Relaxed surfaces of S7Nd14P6Cu2 (R-3m)

Miller indices refer to the conventional cell with roughly a = 4.1 Å, c = 144.2 Å. A slab's termination, or an adsorbate's site, needn't be the most stable one. Unless it was free, the lattice is the bulk crystal's, which may come from another functional.

A (0 1 -1 29) slab (8 Cu, 56 Nd, 24 P and 28 S atoms), relaxed in r2SCAN:
116
Lattice="4.1197 0 0 2.0598 59.0994 0 0 0 25.1514" pbc="T T F"
Cu 4.12 19.666 7.922
S 4.12 23.943 7.95
P 4.12 28.098 7.996
S 4.12 32.187 8.027
P 4.12 36.343 8.066
S 4.12 40.437 8.099
P 4.12 44.592 8.14
Nd 2.06 21.925 8.18
Nd 2.06 26.056 8.18
Nd 2.06 30.085 8.209
Nd 2.06 34.309 8.247
S 4.12 48.685 8.173
P 4.12 52.84 8.214
S 4.12 56.933 8.245
P 2.06 1.989 8.283
S 2.06 6.084 8.32
Nd 2.06 38.336 8.283
Nd 2.06 42.557 8.319
P 2.06 10.238 8.36
Nd 2.06 46.585 8.357
Nd 2.06 50.805 8.394
Nd 2.06 54.832 8.431
Nd 4.12 3.978 8.497
Nd 4.12 8.221 8.527
S 2.06 14.317 8.469
Nd 2.06 59.054 8.466
Nd 4.12 12.246 8.61
Cu 2.06 18.816 8.663
Nd 4.12 16.402 8.76
Cu 2.06 17.461 10.629
Nd 4.12 19.774 10.845
S 2.06 21.88 10.933
Nd 4.12 23.959 10.969
P 2.06 25.997 10.952
Nd 4.12 28.006 10.977
S 2.06 30.113 10.966
Nd 4.12 32.223 11.043
P 2.06 34.24 11.013
S 2.06 38.364 11.037
Nd 4.12 36.254 11.052
Nd 4.12 40.469 11.114
P 2.06 42.488 11.085
Nd 4.12 44.504 11.126
S 2.06 46.611 11.111
Nd 4.12 48.717 11.189
P 2.06 50.736 11.16
Nd 4.12 52.751 11.2
S 2.06 54.861 11.184
P 2.06 58.984 11.233
Nd 2.06 1.9 11.268
S 4.12 4.012 11.253
Nd 2.06 6.113 11.332
P 4.12 8.133 11.297
Nd 2.06 10.177 11.344
Nd 4.12 56.968 11.26
S 4.12 12.246 11.371
Nd 2.06 14.359 11.496
Cu 4.12 16.699 11.597
Cu 4.12 15.334 13.555
Nd 2.06 17.674 13.655
S 4.12 19.787 13.78
Nd 2.06 21.856 13.808
Nd 2.06 25.921 13.819
P 4.12 23.901 13.854
S 4.12 28.021 13.898
Nd 2.06 30.133 13.883
P 4.12 32.149 13.919
Nd 2.06 34.165 13.891
S 4.12 36.272 13.967
Nd 2.06 38.382 13.952
P 4.12 40.397 13.991
Nd 2.06 42.415 13.963
S 4.12 44.522 14.041
Nd 2.06 46.628 14.026
Nd 2.06 50.664 14.037
P 4.12 48.645 14.066
S 4.12 52.769 14.114
Nd 2.06 54.878 14.1
P 4.12 56.893 14.138
Nd 2.06 58.91 14.109
S 2.06 1.92 14.185
Nd 4.12 4.027 14.175
P 2.06 6.037 14.2
Nd 4.12 8.074 14.183
S 2.06 10.153 14.218
Nd 4.12 12.259 14.307
Cu 2.06 14.572 14.522
Nd 4.12 15.631 16.391
Cu 2.06 13.217 16.489
Nd 4.12 19.788 16.541
Nd 4.12 23.813 16.624
S 2.06 17.716 16.682
Nd 4.12 28.055 16.654
Nd 4.12 32.078 16.686
Nd 4.12 36.301 16.721
P 2.06 21.796 16.792
S 2.06 25.949 16.831
Nd 4.12 40.328 16.758
Nd 4.12 44.548 16.794
Nd 4.12 48.576 16.832
Nd 2.06 1.948 16.942
P 2.06 30.044 16.869
S 2.06 34.2 16.906
P 2.06 38.293 16.937
Nd 4.12 52.796 16.868
Nd 4.12 56.823 16.904
Nd 2.06 5.978 16.971
Nd 2.06 10.109 16.971
S 2.06 42.448 16.978
P 2.06 46.54 17.011
S 2.06 50.696 17.052
P 2.06 54.789 17.085
S 2.06 58.946 17.125
P 4.12 3.936 17.155
S 4.12 8.091 17.201
Cu 4.12 12.367 17.229
